Relaxed surfaces of N3Ti4Cd5 (R-3m)

Miller indices refer to the conventional cell with roughly a = 3.0 Å, c = 65.8 Å. A slab's termination, or an adsorbate's site, needn't be the most stable one. Unless it was free, the lattice is the bulk crystal's, which may come from another functional.

A (0001) slab (5 Cd, 3 N and 4 Ti atoms), relaxed in r2SCAN with the first 8 atoms held:
12
Lattice="3.0443 0 0 -1.5221 2.6364 0 0 0 34.1011" pbc="T T F"
Ti 0 0 12.261
N 1.522 0.879 13.334
Ti 0 1.758 14.547
N 0 0 15.779
Ti 1.522 0.879 17.011
N 0 1.758 18.224
Ti 0 0 19.297
Cd 1.522 0.879 21.689
Cd 0 0 7.164
Cd 0 1.758 9.847
Cd 0 0 24.307
Cd 1.522 0.879 27.061

A (0 1 -1 11) slab (25 Cd, 15 N and 20 Ti atoms), relaxed in r2SCAN with the first 23 atoms held:
60
Lattice="3.0443 0 0 1.5221 23.9792 0 0 0 26.5516" pbc="T T F"
Ti 1.522 15.058 11.277
N 3.044 13.593 11.592
Cd 3.044 9.713 11.803
Cd 3.044 1.337 11.954
Ti 1.522 12.257 11.963
Cd 1.522 4.018 12.175
Cd 3.044 6.7 12.396
Ti 3.044 19.759 12.387
Cd 1.522 22.303 12.548
N 1.522 18.422 12.759
Ti 3.044 16.958 13.074
N 1.522 15.476 13.382
Ti 3.044 13.995 13.69
N 1.522 12.531 14.005
Cd 1.522 8.65 14.216
Cd 1.522 0.274 14.367
Ti 3.044 11.194 14.376
Cd 3.044 2.955 14.588
Cd 1.522 5.637 14.809
Ti 1.522 18.696 14.8
Cd 3.044 21.24 14.96
N 3.044 17.36 15.172
Ti 1.522 15.895 15.487
Cd 1.522 6.423 6.997
Cd 3.044 0.207 7.465
Cd 3.044 8.92 7.593
Ti 3.044 21.677 7.716
N 1.522 20.4 7.877
Ti 3.045 18.98 8.426
N 1.522 17.537 8.581
Cd 1.522 2.426 8.964
Ti 3.044 16.177 9.037
N 1.522 14.669 9.142
Cd 1.522 10.898 9.229
Cd 3.044 4.992 9.267
Ti 3.044 13.405 9.549
Cd 1.522 7.67 10.013
Ti 1.522 20.867 9.974
Cd 3.044 23.453 10.117
N 3.044 19.469 10.381
Ti 1.522 18.026 10.712
N 3.044 16.549 10.982
N 3.044 14.401 15.78
Ti 1.522 12.924 16.052
N 3.044 11.481 16.385
Cd 3.044 7.492 16.67
Ti 1.522 10.085 16.793
Cd 1.522 23.462 16.901
Cd 1.522 2.075 17.236
Ti 3.044 17.537 17.218
Cd 1.522 20.021 17.474
N 1.522 16.278 17.625
Ti 3.044 14.774 17.726
Cd 3.044 4.519 18.011
N 1.522 13.413 18.182
Ti 3.044 11.973 18.338
N 1.522 10.556 18.89
Cd 3.044 22.022 19.035
Ti 3.044 9.279 19.061
Cd 1.522 6.784 19.336
